Relaxed structures from a DFT study of the Si vacancy at the Frank partial of interstitial type in Si (Fd-3m)

They can include metastable forms and reference structures, such as a clean host or a free molecule. Learned potentials proposed many of the starting structures, and made any amorphous part.

The defect in the dipole's cell (Si623, charge -2), relaxed in r2SCAN:
623
Lattice="20.0514 -20.3168 -0.0005 20.2121 20.3168 -0.0013 0 0 15.3992" pbc="T T T"
Si 25.353 -12.398 0.016
Si 25.374 -10.057 0.049
Si 18.653 -9.761 0.018
Si 14.121 -9.162 0.007
Si 20.902 -9.009 0.036
Si 14.145 -6.77 0.043
Si 27.864 2.823 0.049
Si 25.571 6.798 0.034
Si 18.8 9.019 0.035
Si 25.582 9.189 -0.001
Si 21.048 9.772 0.014
Si 14.328 12.399 0.024
Si 27.657 -9.53 0.09
Si 27.664 -7.153 0.102
Si 20.939 -6.656 0.07
Si 29.937 -6.612 0.085
Si 23.217 -5.964 0.088
Si 16.381 -5.897 0.065
Si 23.289 -3.584 0.122
Si 16.401 -3.516 0.113
Si 11.807 -2.812 0.119
Si 18.683 -2.736 0.119
Si 21.06 2.749 0.116
Si 23.34 3.528 0.106
Si 16.462 3.6 0.131
Si 23.34 5.911 0.057
Si 16.501 5.976 0.092
Si 9.778 6.555 0.124
Si 18.781 6.667 0.071
Si 12.045 7.133 0.11
Si 12.04 9.513 0.092
Si 14.322 10.054 0.054
Si 29.918 -4.249 0.183
Si 25.573 -2.861 0.155
Si 18.741 -0.364 0.183
Si 25.545 -0.424 0.173
Si 21.023 0.376 0.18
Si 14.174 2.889 0.16
Si 9.758 4.159 0.172
Si 14.186 0.469 0.274
Si 11.921 -0.297 0.426
Si 27.747 0.368 0.579
Si 8.289 -1.337 1.472
Si 6 -1.134 1.601
Si 31.146 1.277 1.581
Si 5.942 1.127 1.658
Si 33.478 1.141 1.7
Si 3.83 1.955 1.746
Si 22.062 18.352 1.74
Si 19.717 -19.148 1.764
Si 6.383 -4.761 1.843
Si 8.504 -3.631 1.841
Si 35.709 -1.927 1.8
Si 33.562 -1.118 1.773
Si 37.778 1.974 1.753
Si 31.135 3.62 1.841
Si 22.119 16.011 1.839
Si 19.911 19.158 1.767
Si 24.111 -16.063 1.873
Si 17.546 -15.999 1.851
Si 19.742 -15.206 1.864
Si 26.44 -13.255 1.94
Si 13.066 -13.217 1.875
Si 19.75 -12.874 1.902
Si 15.252 -12.237 1.895
Si 21.985 -12.145 1.919
Si 15.276 -9.876 1.928
Si 10.812 -9.567 1.894
Si 17.506 -9.018 1.946
Si 10.861 -7.189 1.889
Si 33.305 -4.728 1.904
Si 35.595 -4.241 1.88
Si 6.357 4.737 1.897
Si 33.267 4.767 1.851
Si 28.844 7.224 1.887
Si 22.199 9.033 1.941
Si 28.89 9.6 1.89
Si 24.425 9.897 1.921
Si 17.699 12.155 1.92
Si 24.429 12.254 1.887
Si 19.934 12.886 1.898
Si 26.614 13.231 1.867
Si 13.238 13.259 1.948
Si 19.924 15.218 1.86
Si 28.741 -10.448 2.02
Si 22.018 -9.809 1.956
Si 24.292 -9.179 1.975
Si 30.992 -7.513 2.027
Si 24.337 -6.815 2.001
Si 17.534 -6.654 1.984
Si 26.613 -6.174 2.018
Si 12.986 -6.029 1.971
Si 19.799 -5.877 1.999
Si 26.777 -3.774 2.024
Si 12.978 -3.593 2.034
Si 19.847 -3.512 2.037
Si 29.052 -3.047 2.04
Si 22.141 -2.781 2.047
Si 15.243 -2.736 2.045
Si 24.518 2.741 2.031
Si 19.902 3.527 2.036
Si 26.774 3.614 2.007
Si 19.926 5.892 1.998
Si 26.73 6.048 1.962
Si 13.111 6.2 2.039
Si 22.189 6.669 1.978
Si 15.392 6.823 2.014
Si 8.694 7.491 2.034
Si 15.41 9.187 1.981
Si 17.685 9.818 1.957
Si 10.958 10.431 2.022
Si 22.195 -0.404 2.111
Si 24.487 0.338 2.123
Si 17.593 0.42 2.114
Si 17.611 2.796 2.058
Si 10.794 3.152 2.132
Si 13.076 3.794 2.076
Si 15.322 -0.341 2.171
Si 10.878 0.715 2.428
Si 8.82 -0.067 3.334
Si 5.018 -1.922 3.547
Si 30.522 0.136 3.534
Si 7.144 1.596 3.577
Si 34.598 1.932 3.576
Si 20.736 -18.345 3.691
Si 32.282 -1.565 3.675
Si 2.86 -1.157 3.654
Si 36.797 -1.144 3.684
Si 2.825 1.156 3.67
Si 36.76 1.171 3.661
Si 18.889 18.356 3.691
Si 20.821 -16.003 3.783
Si 23.039 -15.265 3.8
Si 16.446 -15.231 3.778
Si 23.075 -12.952 3.84
Si 16.426 -12.907 3.814
Si 18.64 -12.097 3.829
Si 11.963 -10.22 3.821
Si 9.712 -6.535 3.804
Si 5.176 -4.211 3.758
Si 9.73 -4.145 3.789
Si 32.207 -3.887 3.833
Si 7.441 3.88 3.819
Si 29.993 4.214 3.808
Si 34.486 4.228 3.766
Si 29.998 6.589 3.809
Si 32.129 7.736 3.806
Si 25.584 9.188 3.849
Si 27.745 10.258 3.817
Si 21.048 12.114 3.826
Si 27.787 12.622 3.796
Si 23.26 12.926 3.808
Si 16.606 12.96 3.841
Si 23.219 15.248 3.769
Si 16.626 15.276 3.801
Si 18.842 16.012 3.78
Si 25.355 -12.395 3.866
Si 25.375 -10.053 3.898
Si 18.659 -9.754 3.867
Si 27.658 -9.522 3.939
Si 14.124 -9.158 3.856
Si 20.91 -9.001 3.883
Si 27.66 -7.142 3.941
Si 14.146 -6.767 3.892
Si 20.953 -6.647 3.917
Si 23.237 -5.956 3.927
Si 16.383 -5.895 3.913
Si 29.899 -4.195 3.934
Si 25.642 -2.892 3.94
Si 23.349 3.526 3.941
Si 23.343 5.91 3.904
Si 16.501 5.977 3.941
Si 18.781 6.668 3.919
Si 25.575 6.796 3.881
Si 18.8 9.02 3.884
Si 12.039 9.513 3.944
Si 21.049 9.772 3.863
Si 14.321 10.054 3.904
Si 14.328 12.399 3.87
Si 29.924 -6.575 3.977
Si 23.324 -3.574 3.952
Si 16.404 -3.515 3.96
Si 11.806 -2.812 3.969
Si 18.687 -2.736 3.964
Si 25.834 -0.474 3.977
Si 18.747 -0.364 4.028
Si 21.033 0.375 4.015
Si 21.067 2.749 3.96
Si 14.174 2.89 4.01
Si 27.964 2.877 3.965
Si 16.463 3.6 3.979
Si 9.756 4.16 4.022
Si 9.777 6.556 3.975
Si 12.044 7.134 3.962
Si 14.185 0.469 4.123
Si 28.212 0.388 4.207
Si 11.92 -0.296 4.276
Si 8.286 -1.336 5.322
Si 5.998 -1.133 5.45
Si 31.41 1.395 5.391
Si 33.65 -1.12 5.518
Si 5.939 1.127 5.507
Si 33.679 1.144 5.506
Si 19.716 -19.145 5.611
Si 35.775 -1.943 5.597
Si 3.828 1.955 5.595
Si 37.778 1.978 5.597
Si 22.06 18.355 5.587
Si 19.909 19.159 5.61
Si 24.111 -16.063 5.722
Si 17.546 -15.996 5.697
Si 19.743 -15.205 5.711
Si 13.086 -13.194 5.729
Si 15.268 -12.223 5.746
Si 10.814 -9.566 5.746
Si 10.862 -7.188 5.74
Si 6.382 -4.76 5.692
Si 35.607 -4.248 5.726
Si 8.503 -3.63 5.69
Si 31.199 3.686 5.721
Si 6.357 4.738 5.748
Si 33.312 4.8 5.711
Si 28.846 7.229 5.744
Si 28.89 9.605 5.745
Si 24.43 12.253 5.736
Si 19.933 12.886 5.746
Si 26.614 13.231 5.716
Si 19.925 15.218 5.707
Si 22.118 16.014 5.686
Si 26.441 -13.254 5.79
Si 19.752 -12.872 5.75
Si 21.987 -12.143 5.768
Si 15.283 -9.866 5.778
Si 22.019 -9.806 5.805
Si 24.294 -9.177 5.825
Si 17.513 -9.011 5.795
Si 17.54 -6.648 5.832
Si 12.986 -6.029 5.82
Si 19.806 -5.872 5.844
Si 33.313 -4.732 5.751
Si 19.927 5.891 5.845
Si 26.728 6.062 5.815
Si 22.19 6.668 5.824
Si 22.199 9.032 5.789
Si 15.409 9.187 5.83
Si 17.684 9.819 5.805
Si 24.426 9.896 5.77
Si 17.699 12.156 5.768
Si 13.244 13.256 5.796
Si 28.742 -10.444 5.868
Si 30.998 -7.515 5.879
Si 24.328 -6.811 5.854
Si 26.61 -6.196 5.874
Si 26.664 -3.784 5.901
Si 12.978 -3.593 5.883
Si 19.858 -3.506 5.878
Si 28.941 -3.149 5.943
Si 22.161 -2.78 5.878
Si 15.243 -2.737 5.892
Si 22.254 -0.403 5.905
Si 24.583 0.339 5.898
Si 24.519 2.744 5.865
Si 17.613 2.795 5.904
Si 19.905 3.526 5.879
Si 26.761 3.63 5.869
Si 13.074 3.793 5.925
Si 13.111 6.2 5.889
Si 15.391 6.823 5.863
Si 8.694 7.494 5.884
Si 10.961 10.428 5.878
Si 15.323 -0.343 6.018
Si 17.595 0.418 5.956
Si 10.792 3.152 5.982
Si 28.854 -0.692 6.322
Si 10.873 0.715 6.278
Si 8.814 -0.067 7.185
Si 30.881 0.101 7.252
Si 5.016 -1.921 7.397
Si 7.137 1.596 7.429
Si 34.646 1.939 7.448
Si 20.734 -18.344 7.542
Si 32.537 -1.575 7.49
Si 2.857 -1.156 7.503
Si 36.796 -1.146 7.522
Si 2.823 1.156 7.52
Si 36.795 1.169 7.526
Si 18.889 18.357 7.537
Si 20.82 -16.002 7.632
Si 23.039 -15.264 7.65
Si 16.462 -15.227 7.632
Si 5.175 -4.209 7.606
Si 9.729 -4.144 7.639
Si 34.508 4.233 7.625
Si 27.785 12.624 7.647
Si 23.217 15.251 7.616
Si 18.848 16.013 7.629
Si 16.432 -12.904 7.667
Si 23.077 -12.95 7.69
Si 25.357 -12.392 7.715
Si 18.644 -12.097 7.68
Si 11.961 -10.225 7.673
Si 25.378 -10.048 7.749
Si 18.657 -9.756 7.717
Si 14.124 -9.16 7.706
Si 20.906 -9.006 7.734
Si 14.147 -6.768 7.741
Si 9.711 -6.534 7.655
Si 32.245 -3.868 7.679
Si 7.44 3.879 7.67
Si 29.967 4.185 7.659
Si 23.342 5.907 7.749
Si 29.987 6.572 7.665
Si 25.571 6.798 7.736
Si 32.125 7.728 7.657
Si 18.8 9.02 7.731
Si 25.582 9.191 7.7
Si 21.047 9.773 7.71
Si 27.743 10.261 7.67
Si 21.047 12.115 7.673
Si 14.331 12.397 7.719
Si 23.258 12.931 7.654
Si 16.609 12.959 7.692
Si 16.632 15.274 7.652
Si 27.663 -9.52 7.791
Si 27.663 -7.137 7.801
Si 20.94 -6.654 7.769
Si 29.927 -6.559 7.816
Si 23.22 -5.965 7.783
Si 16.384 -5.895 7.761
Si 23.275 -3.587 7.816
Si 16.406 -3.515 7.806
Si 25.563 -2.883 7.836
Si 11.806 -2.813 7.818
Si 18.692 -2.736 7.806
Si 21.063 0.373 7.832
Si 21.065 2.747 7.804
Si 27.904 2.836 7.818
Si 23.345 3.521 7.786
Si 16.462 3.599 7.825
Si 16.501 5.976 7.788
Si 9.777 6.556 7.824
Si 18.78 6.668 7.765
Si 12.045 7.131 7.814
Si 12.04 9.511 7.797
Si 14.322 10.052 7.754
Si 29.935 -4.158 7.856
Si 25.56 -0.457 7.94
Si 18.765 -0.364 7.857
Si 14.174 2.887 7.856
Si 9.755 4.159 7.872
Si 14.182 0.467 7.968
Si 11.918 -0.298 8.123
Si 27.808 0.311 8.154
Si 8.28 -1.335 9.173
Si 31.384 1.355 9.236
Si 5.99 -1.134 9.303
Si 33.729 -1.109 9.42
Si 5.932 1.127 9.361
Si 33.669 1.153 9.356
Si 22.059 18.354 9.438
Si 19.728 -19.147 9.47
Si 6.38 -4.757 9.542
Si 8.502 -3.629 9.54
Si 35.834 -1.945 9.47
Si 3.818 1.954 9.451
Si 37.794 1.977 9.463
Si 22.121 16.012 9.538
Si 19.907 19.158 9.462
Si 24.109 -16.064 9.573
Si 17.553 -15.996 9.552
Si 19.748 -15.205 9.564
Si 26.44 -13.254 9.64
Si 13.081 -13.205 9.579
Si 19.753 -12.873 9.602
Si 15.264 -12.23 9.596
Si 21.988 -12.144 9.619
Si 15.279 -9.872 9.629
Si 10.813 -9.568 9.596
Si 17.508 -9.016 9.646
Si 10.862 -7.189 9.589
Si 33.322 -4.732 9.605
Si 35.616 -4.247 9.578
Si 31.185 3.657 9.561
Si 6.355 4.738 9.597
Si 33.304 4.785 9.559
Si 28.84 7.224 9.597
Si 22.196 9.034 9.636
Si 28.889 9.602 9.595
Si 24.418 9.907 9.615
Si 17.703 12.153 9.618
Si 24.425 12.262 9.583
Si 19.936 12.885 9.596
Si 26.611 13.235 9.566
Si 13.25 13.257 9.645
Si 19.928 15.218 9.558
Si 28.743 -10.444 9.72
Si 22.016 -9.808 9.656
Si 24.292 -9.181 9.677
Si 30.999 -7.495 9.73
Si 24.319 -6.816 9.708
Si 17.531 -6.654 9.683
Si 26.6 -6.2 9.73
Si 12.987 -6.03 9.669
Si 19.794 -5.88 9.697
Si 12.98 -3.594 9.731
Si 19.834 -3.515 9.734
Si 22.123 -2.786 9.745
Si 15.245 -2.738 9.739
Si 17.609 2.795 9.749
Si 24.481 2.75 9.731
Si 19.898 3.525 9.725
Si 26.739 3.613 9.732
Si 19.923 5.891 9.691
Si 26.72 6.055 9.667
Si 13.114 6.191 9.737
Si 22.184 6.669 9.669
Si 15.393 6.82 9.712
Si 8.695 7.493 9.734
Si 15.413 9.184 9.679
Si 17.687 9.817 9.655
Si 10.959 10.439 9.721
Si 26.637 -3.79 9.763
Si 28.914 -3.149 9.829
Si 22.146 -0.408 9.796
Si 17.596 0.418 9.79
Si 24.411 0.351 9.832
Si 10.794 3.15 9.831
Si 13.078 3.788 9.774
Si 15.324 -0.343 9.857
Si 10.877 0.713 10.127
Si 28.808 -0.709 10.156
Si 8.819 -0.067 11.033
Si 30.843 0.08 11.093
Si 5.006 -1.92 11.252
Si 32.518 -1.584 11.331
Si 7.142 1.596 11.275
Si 34.626 1.936 11.311
Si 20.723 -18.347 11.41
Si 2.845 -1.158 11.362
Si 36.821 -1.143 11.399
Si 2.814 1.155 11.38
Si 36.782 1.17 11.38
Si 18.907 18.356 11.402
Si 20.82 -16.004 11.487
Si 23.038 -15.266 11.502
Si 16.457 -15.231 11.483
Si 23.075 -12.952 11.542
Si 16.428 -12.908 11.518
Si 18.641 -12.1 11.531
Si 11.959 -10.231 11.522
Si 9.712 -6.532 11.503
Si 5.174 -4.209 11.459
Si 9.73 -4.143 11.488
Si 32.24 -3.877 11.529
Si 7.441 3.879 11.518
Si 29.957 4.166 11.504
Si 34.5 4.23 11.479
Si 29.986 6.559 11.511
Si 32.121 7.721 11.505
Si 25.575 9.204 11.54
Si 27.74 10.265 11.516
Si 21.047 12.114 11.526
Si 27.785 12.627 11.495
Si 23.258 12.928 11.508
Si 16.613 12.956 11.541
Si 23.217 15.25 11.47
Si 16.637 15.272 11.505
Si 18.851 16.012 11.481
Si 25.356 -12.394 11.566
Si 25.376 -10.051 11.6
Si 18.653 -9.759 11.568
Si 27.661 -9.522 11.641
Si 14.12 -9.164 11.556
Si 20.902 -9.01 11.584
Si 14.143 -6.772 11.592
Si 20.933 -6.658 11.62
Si 23.212 -5.97 11.637
Si 16.378 -5.899 11.613
Si 23.318 3.536 11.646
Si 23.33 5.918 11.6
Si 16.503 5.975 11.64
Si 18.782 6.666 11.618
Si 25.555 6.818 11.573
Si 18.8 9.019 11.583
Si 12.043 9.503 11.634
Si 21.048 9.771 11.562
Si 14.325 10.049 11.601
Si 14.336 12.394 11.569
Si 27.659 -7.139 11.656
Si 29.923 -6.558 11.671
Si 29.927 -4.154 11.736
Si 23.259 -3.593 11.671
Si 16.397 -3.519 11.66
Si 25.543 -2.887 11.699
Si 11.809 -2.812 11.667
Si 18.677 -2.739 11.664
Si 18.715 -0.366 11.716
Si 20.982 0.377 11.705
Si 21.043 2.75 11.657
Si 27.886 2.823 11.675
Si 14.176 2.887 11.708
Si 16.465 3.598 11.677
Si 9.757 4.158 11.721
Si 9.778 6.554 11.673
Si 12.047 7.126 11.655
Si 25.519 -0.461 11.794
Si 14.193 0.467 11.818
Si 11.926 -0.297 11.972
Si 27.777 0.283 12.021
Si 8.286 -1.336 13.02
Si 5.997 -1.134 13.149
Si 31.336 1.334 13.097
Si 5.942 1.127 13.208
Si 33.625 1.144 13.208
Si 19.696 -19.147 13.334
Si 35.805 -1.944 13.321
Si 33.691 -1.119 13.28
Si 3.83 1.954 13.297
Si 37.75 1.971 13.335
Si 22.049 18.355 13.303
Si 19.894 19.158 13.337
Si 24.111 -16.064 13.423
Si 17.543 -16.001 13.406
Si 19.741 -15.209 13.415
Si 13.077 -13.211 13.429
Si 15.259 -12.233 13.445
Si 10.811 -9.568 13.444
Si 10.86 -7.19 13.438
Si 6.382 -4.759 13.392
Si 35.614 -4.249 13.425
Si 8.504 -3.63 13.39
Si 31.172 3.645 13.409
Si 6.357 4.736 13.447
Si 33.291 4.778 13.409
Si 28.836 7.225 13.438
Si 28.887 9.601 13.439
Si 24.428 12.255 13.436
Si 19.934 12.886 13.449
Si 26.612 13.233 13.416
Si 19.924 15.219 13.412
Si 22.118 16.013 13.391
Si 26.44 -13.256 13.49
Si 19.748 -12.877 13.453
Si 21.983 -12.148 13.469
Si 15.277 -9.875 13.479
Si 22.013 -9.812 13.507
Si 24.288 -9.184 13.527
Si 17.505 -9.018 13.496
Si 17.529 -6.656 13.534
Si 12.985 -6.03 13.52
Si 19.792 -5.881 13.549
Si 33.323 -4.739 13.455
Si 19.924 5.891 13.547
Si 26.704 6.079 13.491
Si 22.186 6.67 13.528
Si 22.197 9.033 13.491
Si 15.411 9.186 13.53
Si 17.686 9.818 13.507
Si 24.424 9.898 13.47
Si 17.7 12.156 13.473
Si 13.25 13.25 13.49
Si 28.743 -10.449 13.569
Si 31.007 -7.535 13.561
Si 24.317 -6.821 13.559
Si 26.596 -6.204 13.584
Si 26.634 -3.795 13.618
Si 12.978 -3.594 13.583
Si 19.833 -3.517 13.587
Si 22.121 -2.786 13.603
Si 15.242 -2.738 13.594
Si 22.117 -0.407 13.632
Si 17.609 2.796 13.607
Si 24.471 2.754 13.57
Si 19.899 3.527 13.587
Si 26.714 3.662 13.56
Si 13.077 3.792 13.624
Si 13.113 6.198 13.587
Si 15.393 6.821 13.563
Si 8.694 7.49 13.583
Si 10.964 10.415 13.556
Si 28.906 -3.153 13.713
Si 15.321 -0.342 13.721
Si 17.59 0.419 13.663
Si 24.364 0.353 13.672
Si 10.795 3.151 13.681
Si 10.88 0.713 13.975
Si 28.713 -0.71 14.08
Si 8.821 -0.069 14.882
Si 30.766 0.046 14.947
Si 5.019 -1.922 15.098
Si 7.146 1.595 15.126
Si 20.738 -18.346 15.247
Si 32.46 -1.599 15.185
Si 2.863 -1.157 15.208
Si 2.826 1.155 15.222
Si 36.711 1.167 15.25
Si 34.532 1.914 15.198
Si 20.82 -16.004 15.335
Si 16.444 -15.238 15.333
Si 5.176 -4.211 15.308
Si 9.73 -4.145 15.338
Si 36.756 -1.148 15.273
Si 29.925 4.171 15.336
Si 34.484 4.217 15.33
Si 27.786 12.623 15.345
Si 23.218 15.248 15.319
Si 18.841 16.014 15.334
Si 18.859 18.36 15.267
Si 23.038 -15.267 15.351
Si 23.074 -12.954 15.391
Si 16.421 -12.914 15.367
Si 18.636 -12.103 15.381
Si 11.96 -10.227 15.37
Si 9.711 -6.534 15.353
Si 32.214 -3.901 15.364
Si 7.443 3.88 15.368
Si 29.988 6.56 15.351
Si 32.116 7.726 15.351
Si 27.743 10.259 15.366
Si 21.048 12.114 15.376
Si 23.26 12.926 15.358
Si 16.605 12.961 15.395
Si 16.627 15.278 15.36
